Relaxed structures from a DFT study of Re at the coincidence interface of Mo(110) with Si-terminated 3C-SiC(111)

They can include metastable forms and reference structures, such as a clean host or a free molecule. Learned potentials proposed many of the starting structures, and made any amorphous part.

A periodic cell (C40Mo69ReSi40), relaxed in r2SCAN with the first 32 atoms held:
150
Lattice="-2.7286 7.7175 0 -10.9142 0 0 0.1092 -0.5503 23.1472" pbc="T T T"
Si -10.949 0.038 20.033
Si -5.492 0.038 20.033
Si -10.917 6.227 20.016
Si -5.46 6.227 20.016
Si -8.182 1.572 20.094
Si -2.725 1.572 20.094
Si -10.912 3.148 20.081
Si -5.455 3.148 20.081
Si -8.202 4.701 20.083
Si -2.745 4.701 20.083
C -7.278 0.025 20.551
C -1.821 0.025 20.551
C -10.006 4.699 20.576
C -4.549 4.699 20.576
C -12.711 6.24 20.667
C -7.254 6.24 20.667
C -10.028 1.592 20.796
C -4.571 1.592 20.796
C -7.26 3.145 20.77
C -1.803 3.145 20.77
Mo -10.318 -0.107 22.623
Mo -4.861 -0.107 22.623
Mo -8.581 2.448 22.64
Mo -3.124 2.448 22.64
Mo -12.339 5.031 22.587
Mo -6.882 5.031 22.587
Mo -7.63 -0.115 22.688
Mo -2.173 -0.115 22.688
Mo -11.343 2.441 22.689
Mo -5.886 2.441 22.689
Mo -9.587 5.02 22.696
Mo -4.13 5.02 22.696
Mo -9.607 1.711 1.722
Mo -6.869 1.727 1.686
Mo -4.149 1.712 1.723
Mo -1.413 1.727 1.687
Mo -10.549 4.277 1.676
Mo -7.815 4.296 1.716
Mo -5.092 4.278 1.675
Mo -2.358 4.297 1.714
Mo -11.456 6.848 1.721
Mo -6.001 6.848 1.719
Mo -8.696 6.865 1.727
Mo -3.24 6.865 1.728
Mo -10.539 0.431 3.935
Mo -7.806 0.421 3.947
Mo -5.084 0.43 3.936
Mo -11.443 3.001 3.934
Mo -8.706 3.001 3.923
Mo -5.986 3.002 3.935
Mo -3.253 3.004 3.923
Mo -12.339 5.569 3.934
Mo -6.881 5.569 3.936
Mo -4.161 5.588 3.945
Mo -2.35 0.426 3.953
Mo -9.618 5.582 3.951
Mo -9.639 1.722 6.151
Mo -6.897 1.728 6.159
Mo -4.185 1.725 6.157
Mo -1.444 1.722 6.154
Mo -10.508 4.277 6.152
Mo -7.798 4.277 6.167
Mo -5.052 4.275 6.154
Mo -2.346 4.279 6.163
Mo -11.448 6.87 6.15
Mo -8.706 6.856 6.157
Mo -5.995 6.866 6.152
Mo -3.25 6.855 6.154
Mo -10.6 0.407 8.423
Mo -5.156 0.417 8.427
Mo -7.894 0.488 8.382
Mo -2.451 0.464 8.377
Mo -11.396 2.98 8.409
Mo -8.721 3.01 8.42
Re -5.935 2.982 8.4
Mo -3.272 3 8.417
Mo -12.277 5.485 8.392
Mo -6.822 5.478 8.393
Mo -9.559 5.631 8.412
Mo -4.105 5.622 8.408
Mo -7.122 -0.1 10.638
Mo -1.655 -0.08 10.632
Mo -9.947 1.626 10.62
Mo -4.52 1.644 10.615
Mo -7.324 3.177 10.612
Mo -1.888 3.19 10.623
Mo -10.185 4.605 10.606
Mo -4.749 4.611 10.598
Mo -12.924 6.27 10.635
Mo -7.449 6.284 10.627
Si -8.225 1.581 12.514
Si -2.77 1.584 12.511
Si -10.984 3.125 12.522
Si -5.527 3.128 12.526
Si -8.264 4.686 12.508
Si -2.81 4.682 12.514
Si -10.981 6.217 12.516
Si -5.52 6.221 12.514
Si -10.953 0.054 12.558
Si -5.496 0.053 12.557
C -1.863 0.047 13.149
C -10.044 1.594 13.139
C -4.588 1.594 13.137
C -7.33 3.134 13.134
C -1.872 3.133 13.14
C -10.064 4.669 13.139
C -4.609 4.671 13.141
C -7.32 0.044 13.151
C -12.782 6.217 13.159
C -7.323 6.219 13.158
Si -7.314 0.044 15.041
Si -1.857 0.045 15.04
Si -10.04 1.593 15.037
Si -4.583 1.593 15.037
Si -7.319 3.132 15.032
Si -1.86 3.132 15.034
Si -10.044 4.675 15.033
Si -4.588 4.676 15.035
Si -12.766 6.215 15.044
Si -7.308 6.216 15.043
C -9.123 0.052 15.636
C -3.666 0.053 15.636
C -6.399 1.59 15.641
C -0.941 1.589 15.643
C -9.127 3.135 15.645
C -3.671 3.135 15.645
C -11.852 4.667 15.637
C -6.396 4.667 15.637
C -9.12 6.216 15.64
C -3.663 6.217 15.64
Si -9.112 0.05 17.538
Si -3.655 0.05 17.538
Si -11.843 4.672 17.54
Si -6.387 4.672 17.54
Si -9.116 6.214 17.546
Si -3.659 6.215 17.547
Si -6.394 1.593 17.553
Si -0.936 1.593 17.553
Si -9.12 3.139 17.558
Si -3.663 3.139 17.558
C -10.914 0.051 18.141
C -5.457 0.051 18.141
C -10.934 6.218 18.112
C -5.478 6.218 18.112
C -8.212 1.604 18.172
C -2.755 1.604 18.172
C -10.935 3.123 18.169
C -5.478 3.123 18.169
C -8.184 4.673 18.161
C -2.727 4.673 18.161

A periodic cell (C40Mo69ReSi40), relaxed in r2SCAN with the first 32 atoms held:
150
Lattice="-2.7286 7.7175 0 -10.9142 0 0 0.1092 -0.5503 23.1472" pbc="T T T"
Si -10.949 0.038 20.033
Si -5.492 0.038 20.033
Si -10.917 6.227 20.016
Si -5.46 6.227 20.016
Si -8.182 1.572 20.094
Si -2.725 1.572 20.094
Si -10.912 3.148 20.081
Si -5.455 3.148 20.081
Si -8.202 4.701 20.083
Si -2.745 4.701 20.083
C -7.278 0.025 20.551
C -1.821 0.025 20.551
C -10.006 4.699 20.576
C -4.549 4.699 20.576
C -12.711 6.24 20.667
C -7.254 6.24 20.667
C -10.028 1.592 20.796
C -4.571 1.592 20.796
C -7.26 3.145 20.77
C -1.803 3.145 20.77
Mo -10.318 -0.107 22.623
Mo -4.861 -0.107 22.623
Mo -8.581 2.448 22.64
Mo -3.124 2.448 22.64
Mo -12.339 5.031 22.587
Mo -6.882 5.031 22.587
Mo -7.63 -0.115 22.688
Mo -2.173 -0.115 22.688
Mo -11.343 2.441 22.689
Mo -5.886 2.441 22.689
Mo -9.587 5.02 22.696
Mo -4.13 5.02 22.696
Mo -9.611 1.704 1.723
Mo -6.874 1.72 1.687
Mo -4.154 1.704 1.723
Mo -1.417 1.72 1.686
Mo -10.553 4.27 1.677
Mo -7.82 4.288 1.716
Mo -5.096 4.271 1.676
Mo -2.364 4.289 1.716
Mo -11.463 6.84 1.718
Mo -6.006 6.84 1.719
Mo -8.702 6.858 1.727
Mo -3.245 6.858 1.728
Mo -10.548 0.417 3.935
Mo -5.09 0.416 3.934
Mo -11.452 2.988 3.934
Mo -8.714 2.987 3.924
Mo -5.992 2.987 3.937
Mo -3.258 2.991 3.919
Mo -12.35 5.557 3.935
Mo -9.629 5.569 3.946
Mo -6.891 5.556 3.935
Mo -7.814 0.411 3.951
Mo -2.358 0.412 3.954
Mo -4.174 5.572 3.951
Mo -11.463 6.847 6.146
Mo -9.652 1.706 6.154
Mo -6.908 1.696 6.158
Mo -4.195 1.701 6.16
Mo -1.457 1.701 6.155
Mo -10.52 4.259 6.153
Mo -7.811 4.257 6.167
Mo -5.064 4.256 6.154
Mo -2.359 4.258 6.164
Mo -8.721 6.833 6.15
Mo -6.011 6.85 6.153
Mo -3.265 6.84 6.16
Mo -10.613 0.391 8.423
Mo -7.919 0.446 8.367
Re -5.161 0.389 8.411
Mo -2.484 0.434 8.39
Mo -5.949 2.94 8.423
Mo -11.412 2.958 8.415
Mo -8.73 2.984 8.422
Mo -3.275 2.976 8.421
Mo -12.289 5.459 8.393
Mo -6.838 5.468 8.388
Mo -9.563 5.626 8.409
Mo -4.117 5.605 8.41
Mo -7.089 -0.054 10.621
Mo -1.643 -0.066 10.636
Mo -9.952 1.632 10.621
Mo -4.511 1.621 10.614
Mo -7.343 3.227 10.63
Mo -1.892 3.208 10.63
Mo -10.198 4.624 10.602
Mo -4.737 4.616 10.605
Mo -12.901 6.28 10.631
Mo -7.431 6.3 10.621
Si -8.22 1.598 12.512
Si -2.764 1.595 12.513
Si -10.978 3.139 12.521
Si -5.521 3.139 12.525
Si -8.259 4.701 12.515
Si -2.803 4.697 12.518
Si -10.972 6.235 12.51
Si -5.513 6.232 12.514
Si -10.944 0.065 12.558
Si -5.49 0.063 12.558
C -7.313 0.06 13.146
C -1.856 0.058 13.149
C -10.038 1.607 13.138
C -4.582 1.606 13.135
C -7.323 3.147 13.14
C -1.866 3.145 13.14
C -10.059 4.686 13.139
C -4.602 4.683 13.144
C -12.774 6.232 13.161
C -7.317 6.233 13.159
Si -7.309 0.053 15.039
Si -1.851 0.053 15.04
Si -10.035 1.602 15.037
Si -4.578 1.602 15.036
Si -7.314 3.141 15.033
Si -1.856 3.14 15.034
Si -10.04 4.685 15.034
Si -4.583 4.684 15.037
Si -12.76 6.224 15.044
Si -7.303 6.225 15.045
C -9.118 0.061 15.636
C -3.661 0.061 15.636
C -6.394 1.598 15.641
C -0.937 1.597 15.642
C -9.123 3.144 15.645
C -3.666 3.143 15.645
C -11.848 4.675 15.638
C -6.392 4.676 15.638
C -9.116 6.225 15.64
C -3.658 6.225 15.641
Si -9.109 0.055 17.538
Si -3.652 0.055 17.538
Si -11.841 4.677 17.54
Si -6.384 4.677 17.541
Si -9.114 6.219 17.546
Si -3.656 6.219 17.547
Si -6.391 1.597 17.553
Si -0.934 1.597 17.553
Si -9.118 3.144 17.558
Si -3.66 3.143 17.558
C -10.912 0.055 18.141
C -5.455 0.055 18.141
C -10.932 6.222 18.112
C -5.475 6.222 18.112
C -8.21 1.608 18.172
C -2.753 1.608 18.172
C -10.933 3.127 18.169
C -5.476 3.127 18.169
C -8.182 4.677 18.161
C -2.725 4.677 18.161

A periodic cell (C40Mo69ReSi40), relaxed in r2SCAN with the first 32 atoms held:
150
Lattice="-2.7286 7.7175 0 -10.9142 0 0 0.1092 -0.5503 23.1472" pbc="T T T"
Si -10.949 0.038 20.033
Si -5.492 0.038 20.033
Si -10.917 6.227 20.016
Si -5.46 6.227 20.016
Si -8.182 1.572 20.094
Si -2.725 1.572 20.094
Si -10.912 3.148 20.081
Si -5.455 3.148 20.081
Si -8.202 4.701 20.083
Si -2.745 4.701 20.083
C -7.278 0.025 20.551
C -1.821 0.025 20.551
C -10.006 4.699 20.576
C -4.549 4.699 20.576
C -12.711 6.24 20.667
C -7.254 6.24 20.667
C -10.028 1.592 20.796
C -4.571 1.592 20.796
C -7.26 3.145 20.77
C -1.803 3.145 20.77
Mo -10.318 -0.107 22.623
Mo -4.861 -0.107 22.623
Mo -8.581 2.448 22.64
Mo -3.124 2.448 22.64
Mo -12.339 5.031 22.587
Mo -6.882 5.031 22.587
Mo -7.63 -0.115 22.688
Mo -2.173 -0.115 22.688
Mo -11.343 2.441 22.689
Mo -5.886 2.441 22.689
Mo -9.587 5.02 22.696
Mo -4.13 5.02 22.696
Mo -9.608 1.712 1.723
Mo -6.871 1.727 1.686
Mo -4.15 1.711 1.722
Mo -1.414 1.727 1.687
Mo -10.55 4.277 1.675
Mo -7.816 4.297 1.716
Mo -5.093 4.277 1.676
Mo -2.36 4.297 1.715
Mo -11.459 6.848 1.721
Mo -6.001 6.847 1.719
Mo -8.698 6.865 1.728
Mo -3.242 6.866 1.727
Mo -10.543 0.432 3.937
Mo -5.084 0.427 3.931
Mo -11.447 3.003 3.935
Mo -8.71 3.002 3.922
Mo -5.986 3.001 3.934
Mo -3.253 3.002 3.922
Mo -12.34 5.573 3.929
Mo -9.621 5.584 3.949
Mo -6.882 5.568 3.936
Mo -7.807 0.426 3.952
Mo -2.351 0.425 3.953
Mo -4.163 5.585 3.95
Mo -10.512 4.28 6.149
Mo -9.644 1.725 6.154
Mo -6.9 1.723 6.152
Mo -4.188 1.725 6.151
Mo -1.451 1.728 6.159
Mo -7.801 4.278 6.164
Mo -5.05 4.276 6.155
Mo -2.349 4.277 6.165
Mo -11.455 6.865 6.15
Mo -8.709 6.857 6.155
Mo -5.993 6.869 6.153
Mo -3.255 6.858 6.158
Mo -10.609 0.409 8.424
Mo -5.145 0.416 8.421
Mo -7.906 0.471 8.377
Mo -2.453 0.492 8.384
Mo -11.403 2.981 8.41
Mo -8.728 3.006 8.414
Mo -5.932 2.988 8.412
Re -3.269 3.013 8.412
Mo -12.29 5.473 8.393
Mo -6.819 5.493 8.391
Mo -9.563 5.629 8.411
Mo -4.1 5.624 8.41
Mo -7.109 -0.077 10.634
Mo -1.662 -0.095 10.635
Mo -9.959 1.628 10.62
Mo -4.489 1.626 10.616
Mo -7.34 3.185 10.623
Mo -1.906 3.183 10.615
Mo -10.205 4.607 10.602
Mo -4.723 4.597 10.597
Mo -12.907 6.281 10.633
Mo -7.459 6.276 10.634
Si -8.225 1.583 12.514
Si -2.768 1.579 12.516
Si -10.982 3.125 12.523
Si -5.525 3.125 12.521
Si -8.266 4.682 12.512
Si -2.806 4.684 12.512
Si -10.975 6.221 12.514
Si -5.52 6.216 12.515
Si -10.952 0.053 12.558
Si -5.494 0.052 12.56
C -10.043 1.593 13.139
C -4.586 1.593 13.138
C -7.327 3.133 13.139
C -1.87 3.132 13.134
C -10.064 4.67 13.14
C -4.606 4.668 13.14
C -7.318 0.046 13.151
C -1.861 0.043 13.15
C -12.778 6.218 13.159
C -7.321 6.216 13.159
Si -7.312 0.044 15.041
Si -1.855 0.043 15.041
Si -10.039 1.592 15.038
Si -4.582 1.592 15.037
Si -7.316 3.131 15.034
Si -1.859 3.131 15.032
Si -10.044 4.675 15.034
Si -4.586 4.674 15.034
Si -12.764 6.215 15.043
Si -7.307 6.214 15.044
C -9.122 0.052 15.637
C -3.665 0.052 15.636
C -6.398 1.589 15.643
C -0.941 1.589 15.642
C -9.127 3.135 15.645
C -3.669 3.134 15.644
C -11.852 4.667 15.637
C -6.394 4.667 15.638
C -9.119 6.216 15.64
C -3.662 6.216 15.64
Si -9.111 0.049 17.538
Si -3.654 0.049 17.538
Si -11.843 4.671 17.54
Si -6.386 4.672 17.541
Si -9.115 6.214 17.547
Si -3.658 6.214 17.547
Si -6.393 1.592 17.553
Si -0.936 1.593 17.553
Si -9.119 3.138 17.558
Si -3.662 3.138 17.558
C -10.914 0.051 18.141
C -5.457 0.051 18.141
C -10.934 6.217 18.112
C -5.477 6.218 18.112
C -8.211 1.604 18.172
C -2.754 1.603 18.172
C -10.935 3.122 18.169
C -5.477 3.123 18.169
C -8.184 4.673 18.161
C -2.727 4.673 18.161

A periodic cell (C40Mo69ReSi40), relaxed in r2SCAN with the first 32 atoms held:
150
Lattice="-2.7286 7.7175 0 -10.9142 0 0 0.1092 -0.5503 23.1472" pbc="T T T"
Si -10.949 0.038 20.033
Si -5.492 0.038 20.033
Si -10.917 6.227 20.016
Si -5.46 6.227 20.016
Si -8.182 1.572 20.094
Si -2.725 1.572 20.094
Si -10.912 3.148 20.081
Si -5.455 3.148 20.081
Si -8.202 4.701 20.083
Si -2.745 4.701 20.083
C -7.278 0.025 20.551
C -1.821 0.025 20.551
C -10.006 4.699 20.576
C -4.549 4.699 20.576
C -12.711 6.24 20.667
C -7.254 6.24 20.667
C -10.028 1.592 20.796
C -4.571 1.592 20.796
C -7.26 3.145 20.77
C -1.803 3.145 20.77
Mo -10.318 -0.107 22.623
Mo -4.861 -0.107 22.623
Mo -8.581 2.448 22.64
Mo -3.124 2.448 22.64
Mo -12.339 5.031 22.587
Mo -6.882 5.031 22.587
Mo -7.63 -0.115 22.688
Mo -2.173 -0.115 22.688
Mo -11.343 2.441 22.689
Mo -5.886 2.441 22.689
Mo -9.587 5.02 22.696
Mo -4.13 5.02 22.696
Mo -9.607 1.708 1.724
Mo -6.869 1.722 1.686
Mo -4.15 1.709 1.722
Mo -1.413 1.723 1.687
Mo -10.551 4.274 1.675
Mo -7.817 4.292 1.715
Mo -5.093 4.274 1.676
Mo -2.359 4.294 1.716
Mo -11.457 6.845 1.72
Mo -6.001 6.845 1.718
Mo -8.698 6.862 1.727
Mo -3.24 6.862 1.726
Mo -10.54 0.423 3.934
Mo -5.081 0.423 3.936
Mo -2.347 0.423 3.946
Mo -11.444 2.997 3.934
Mo -8.711 2.994 3.917
Mo -5.989 2.996 3.934
Mo -3.253 2.998 3.921
Mo -12.341 5.563 3.934
Mo -6.884 5.563 3.934
Mo -4.165 5.581 3.949
Mo -7.805 0.417 3.953
Mo -9.62 5.577 3.95
Mo -5.053 4.27 6.149
Mo -9.64 1.718 6.153
Mo -6.899 1.714 6.154
Mo -4.186 1.716 6.155
Mo -1.446 1.711 6.152
Mo -10.513 4.27 6.152
Mo -7.8 4.273 6.165
Mo -2.348 4.272 6.165
Mo -8.707 6.845 6.157
Mo -3.251 6.848 6.155
Mo -11.449 6.859 6.152
Mo -5.999 6.854 6.154
Mo -10.604 0.404 8.423
Mo -5.147 0.392 8.425
Mo -2.458 0.446 8.374
Mo -7.904 0.466 8.377
Mo -11.401 2.97 8.414
Mo -8.716 3.008 8.419
Mo -5.943 2.988 8.41
Mo -3.27 2.99 8.417
Mo -12.278 5.473 8.396
Re -6.819 5.48 8.367
Mo -9.554 5.615 8.412
Mo -4.112 5.626 8.408
Mo -7.11 -0.081 10.633
Mo -1.647 -0.066 10.633
Mo -9.953 1.626 10.621
Mo -4.502 1.625 10.616
Mo -7.346 3.194 10.63
Mo -1.891 3.204 10.626
Mo -10.194 4.615 10.606
Mo -4.763 4.62 10.595
Mo -12.917 6.273 10.634
Mo -7.448 6.258 10.621
Si -8.225 1.586 12.518
Si -2.77 1.589 12.515
Si -10.985 3.13 12.524
Si -5.527 3.132 12.523
Si -8.267 4.688 12.516
Si -2.811 4.689 12.517
Si -10.978 6.225 12.516
Si -5.52 6.227 12.512
Si -10.952 0.057 12.56
Si -5.496 0.059 12.556
C -10.044 1.599 13.14
C -4.587 1.599 13.138
C -7.328 3.138 13.142
C -1.872 3.139 13.141
C -10.065 4.675 13.142
C -4.609 4.676 13.141
C -7.319 0.05 13.152
C -1.863 0.052 13.15
C -12.781 6.223 13.161
C -7.324 6.225 13.155
Si -7.313 0.047 15.042
Si -1.856 0.048 15.041
Si -10.04 1.596 15.039
Si -4.583 1.596 15.038
Si -7.318 3.135 15.035
Si -1.861 3.135 15.035
Si -10.045 4.678 15.036
Si -4.588 4.679 15.035
Si -12.765 6.219 15.045
Si -7.308 6.219 15.042
C -9.122 0.055 15.638
C -3.666 0.055 15.636
C -6.399 1.592 15.643
C -0.942 1.592 15.643
C -9.127 3.138 15.646
C -3.671 3.138 15.646
C -11.852 4.67 15.639
C -6.396 4.671 15.637
C -9.12 6.219 15.641
C -3.663 6.22 15.641
Si -9.112 0.051 17.539
Si -3.655 0.051 17.538
Si -11.844 4.674 17.541
Si -6.387 4.674 17.541
Si -9.116 6.216 17.547
Si -3.659 6.216 17.547
Si -6.393 1.594 17.554
Si -0.936 1.594 17.554
Si -9.12 3.14 17.559
Si -3.663 3.141 17.558
C -10.914 0.053 18.142
C -5.457 0.053 18.141
C -10.934 6.219 18.113
C -5.477 6.219 18.112
C -8.212 1.605 18.173
C -2.755 1.605 18.172
C -10.935 3.124 18.169
C -5.478 3.125 18.169
C -8.184 4.675 18.161
C -2.727 4.675 18.161

A periodic cell (C40Mo69ReSi40), relaxed in r2SCAN with the first 32 atoms held:
150
Lattice="-2.7286 7.7175 0 -10.9142 0 0 0.1092 -0.5503 23.1472" pbc="T T T"
Si -10.949 0.038 20.033
Si -5.492 0.038 20.033
Si -10.917 6.227 20.016
Si -5.46 6.227 20.016
Si -8.182 1.572 20.094
Si -2.725 1.572 20.094
Si -10.912 3.148 20.081
Si -5.455 3.148 20.081
Si -8.202 4.701 20.083
Si -2.745 4.701 20.083
C -7.278 0.025 20.551
C -1.821 0.025 20.551
C -10.006 4.699 20.576
C -4.549 4.699 20.576
C -12.711 6.24 20.667
C -7.254 6.24 20.667
C -10.028 1.592 20.796
C -4.571 1.592 20.796
C -7.26 3.145 20.77
C -1.803 3.145 20.77
Mo -10.318 -0.107 22.623
Mo -4.861 -0.107 22.623
Mo -8.581 2.448 22.64
Mo -3.124 2.448 22.64
Mo -12.339 5.031 22.587
Mo -6.882 5.031 22.587
Mo -7.63 -0.115 22.688
Mo -2.173 -0.115 22.688
Mo -11.343 2.441 22.689
Mo -5.886 2.441 22.689
Mo -9.587 5.02 22.696
Mo -4.13 5.02 22.696
Mo -9.604 1.712 1.722
Mo -6.868 1.726 1.687
Mo -4.148 1.711 1.723
Mo -1.411 1.727 1.685
Mo -10.548 4.277 1.677
Mo -7.815 4.296 1.716
Mo -5.09 4.276 1.675
Mo -2.358 4.297 1.713
Mo -11.456 6.847 1.72
Mo -6 6.846 1.717
Mo -8.697 6.864 1.726
Mo -3.239 6.865 1.726
Mo -10.539 0.429 3.935
Mo -5.079 0.426 3.935
Mo -11.44 3.004 3.928
Mo -8.707 2.999 3.922
Mo -5.984 2.998 3.934
Mo -3.246 2.999 3.922
Mo -12.339 5.569 3.935
Mo -9.618 5.583 3.949
Mo -6.883 5.563 3.929
Mo -4.162 5.581 3.95
Mo -7.803 0.423 3.952
Mo -2.346 0.423 3.951
Mo -4.186 1.722 6.147
Mo -5.988 6.863 6.146
Mo -9.637 1.722 6.153
Mo -6.894 1.718 6.156
Mo -1.441 1.714 6.153
Mo -10.51 4.274 6.152
Mo -7.796 4.277 6.165
Mo -5.046 4.272 6.155
Mo -2.343 4.273 6.167
Mo -11.45 6.864 6.152
Mo -8.704 6.853 6.156
Mo -3.246 6.853 6.153
Re -2.441 0.455 8.316
Mo -10.601 0.407 8.423
Mo -5.122 0.396 8.425
Mo -7.903 0.47 8.376
Mo -11.405 2.962 8.414
Mo -8.722 3.004 8.42
Mo -5.931 2.983 8.415
Mo -3.248 2.976 8.428
Mo -12.277 5.472 8.402
Mo -6.804 5.497 8.397
Mo -9.555 5.622 8.412
Mo -4.1 5.628 8.41
Mo -7.118 -0.075 10.629
Mo -1.691 -0.061 10.598
Mo -9.96 1.631 10.622
Mo -4.482 1.625 10.616
Mo -7.34 3.189 10.627
Mo -1.887 3.242 10.64
Mo -10.195 4.622 10.608
Mo -4.74 4.619 10.599
Mo -12.925 6.283 10.636
Mo -7.488 6.259 10.647
Si -8.229 1.588 12.518
Si -2.77 1.593 12.514
Si -10.986 3.136 12.528
Si -5.528 3.133 12.522
Si -8.27 4.686 12.522
Si -2.813 4.695 12.523
Si -10.982 6.23 12.515
Si -5.526 6.23 12.508
Si -10.962 0.062 12.55
Si -5.501 0.061 12.559
C -1.866 0.054 13.146
C -10.05 1.601 13.138
C -4.589 1.601 13.139
C -7.331 3.137 13.142
C -1.875 3.142 13.143
C -10.069 4.679 13.145
C -4.613 4.68 13.141
C -7.323 0.053 13.155
C -12.786 6.231 13.16
C -7.326 6.225 13.159
Si -7.315 0.049 15.044
Si -1.858 0.049 15.039
Si -10.043 1.598 15.037
Si -4.584 1.598 15.038
Si -7.319 3.136 15.036
Si -1.863 3.138 15.035
Si -10.047 4.681 15.038
Si -4.59 4.681 15.035
Si -12.768 6.223 15.044
Si -7.31 6.22 15.043
C -9.125 0.058 15.638
C -3.666 0.057 15.636
C -6.399 1.594 15.644
C -0.944 1.594 15.642
C -9.129 3.14 15.646
C -3.672 3.141 15.646
C -11.855 4.673 15.639
C -6.397 4.672 15.639
C -9.121 6.221 15.642
C -3.665 6.222 15.641
Si -9.113 0.053 17.539
Si -3.655 0.052 17.538
Si -11.845 4.675 17.541
Si -6.388 4.675 17.541
Si -9.117 6.217 17.548
Si -3.66 6.218 17.547
Si -6.394 1.595 17.554
Si -0.938 1.595 17.553
Si -9.121 3.141 17.558
Si -3.664 3.142 17.558
C -10.915 0.054 18.142
C -5.458 0.053 18.142
C -10.935 6.22 18.113
C -5.478 6.22 18.113
C -8.213 1.606 18.173
C -2.756 1.606 18.172
C -10.936 3.125 18.169
C -5.479 3.125 18.169
C -8.185 4.675 18.162
C -2.729 4.676 18.161

A periodic cell (C40Mo69ReSi40), relaxed in r2SCAN with the first 32 atoms held:
150
Lattice="-2.7286 7.7175 0 -10.9142 0 0 0.1092 -0.5503 23.1472" pbc="T T T"
Si -10.949 0.038 20.033
Si -5.492 0.038 20.033
Si -10.917 6.227 20.016
Si -5.46 6.227 20.016
Si -8.182 1.572 20.094
Si -2.725 1.572 20.094
Si -10.912 3.148 20.081
Si -5.455 3.148 20.081
Si -8.202 4.701 20.083
Si -2.745 4.701 20.083
C -7.278 0.025 20.551
C -1.821 0.025 20.551
C -10.006 4.699 20.576
C -4.549 4.699 20.576
C -12.711 6.24 20.667
C -7.254 6.24 20.667
C -10.028 1.592 20.796
C -4.571 1.592 20.796
C -7.26 3.145 20.77
C -1.803 3.145 20.77
Mo -10.318 -0.107 22.623
Mo -4.861 -0.107 22.623
Mo -8.581 2.448 22.64
Mo -3.124 2.448 22.64
Mo -12.339 5.031 22.587
Mo -6.882 5.031 22.587
Mo -7.63 -0.115 22.688
Mo -2.173 -0.115 22.688
Mo -11.343 2.441 22.689
Mo -5.886 2.441 22.689
Mo -9.587 5.02 22.696
Mo -4.13 5.02 22.696
Mo -9.605 1.715 1.723
Mo -6.868 1.729 1.687
Mo -4.148 1.714 1.723
Mo -1.412 1.73 1.686
Mo -10.548 4.28 1.676
Mo -7.814 4.3 1.714
Mo -5.091 4.279 1.675
Mo -2.357 4.3 1.715
Mo -11.455 6.85 1.719
Mo -8.695 6.868 1.727
Mo -5.998 6.851 1.72
Mo -3.238 6.869 1.726
Mo -10.536 0.436 3.932
Mo -5.077 0.433 3.936
Mo -11.443 3.008 3.935
Mo -8.705 3.007 3.922
Mo -5.984 3.004 3.93
Mo -3.25 3.009 3.923
Mo -12.337 5.574 3.933
Mo -9.616 5.589 3.95
Mo -6.879 5.573 3.935
Mo -4.16 5.59 3.948
Mo -7.801 0.429 3.952
Mo -2.345 0.43 3.952
Mo -11.444 6.873 6.148
Mo -3.242 6.868 6.148
Mo -9.637 1.73 6.153
Mo -6.892 1.731 6.153
Mo -4.179 1.733 6.154
Mo -1.44 1.731 6.153
Mo -10.506 4.285 6.151
Mo -7.794 4.287 6.165
Mo -5.047 4.289 6.156
Mo -2.345 4.292 6.167
Mo -8.699 6.861 6.159
Mo -5.984 6.872 6.152
Mo -10.606 0.398 8.424
Mo -5.136 0.417 8.426
Mo -7.899 0.482 8.373
Mo -2.436 0.472 8.367
Mo -11.395 2.988 8.41
Mo -8.717 3.013 8.419
Mo -5.936 2.995 8.41
Mo -3.265 3.028 8.424
Mo -12.278 5.491 8.388
Mo -6.8 5.5 8.403
Mo -9.556 5.633 8.413
Re -4.101 5.64 8.395
Mo -7.124 -0.084 10.63
Mo -1.673 -0.109 10.627
Mo -9.952 1.615 10.618
Mo -4.498 1.625 10.621
Mo -7.337 3.188 10.629
Mo -1.881 3.164 10.63
Mo -10.202 4.607 10.603
Mo -4.719 4.625 10.596
Mo -12.943 6.255 10.63
Mo -7.48 6.263 10.642
Si -8.229 1.578 12.515
Si -2.774 1.574 12.519
Si -10.986 3.12 12.523
Si -5.531 3.121 12.523
Si -8.272 4.676 12.518
Si -2.811 4.674 12.516
Si -10.983 6.216 12.512
Si -5.528 6.213 12.514
Si -10.959 0.048 12.553
Si -5.503 0.05 12.559
C -10.049 1.587 13.137
C -4.592 1.589 13.141
C -7.333 3.128 13.141
C -1.875 3.125 13.141
C -10.071 4.665 13.141
C -4.613 4.664 13.138
C -7.325 0.041 13.153
C -1.867 0.038 13.15
C -12.785 6.213 13.156
C -7.329 6.213 13.159
Si -7.317 0.041 15.042
Si -1.859 0.04 15.041
Si -10.043 1.589 15.037
Si -4.586 1.589 15.039
Si -7.32 3.128 15.035
Si -1.863 3.128 15.035
Si -10.048 4.672 15.035
Si -4.59 4.671 15.034
Si -12.768 6.212 15.042
Si -7.311 6.212 15.044
C -9.126 0.049 15.637
C -3.668 0.049 15.637
C -6.401 1.586 15.644
C -0.944 1.585 15.643
C -9.13 3.132 15.645
C -3.673 3.132 15.645
C -11.855 4.664 15.638
C -6.398 4.664 15.637
C -9.123 6.213 15.641
C -3.665 6.212 15.639
Si -9.114 0.047 17.538
Si -3.656 0.048 17.538
Si -11.845 4.67 17.541
Si -6.388 4.67 17.541
Si -9.118 6.212 17.547
Si -3.66 6.212 17.546
Si -6.395 1.591 17.554
Si -0.938 1.59 17.553
Si -9.122 3.137 17.558
Si -3.664 3.137 17.558
C -10.916 0.049 18.141
C -5.459 0.049 18.141
C -10.936 6.216 18.113
C -5.479 6.216 18.112
C -8.213 1.602 18.172
C -2.756 1.602 18.172
C -10.937 3.121 18.169
C -5.479 3.121 18.169
C -8.186 4.671 18.161
C -2.729 4.671 18.161
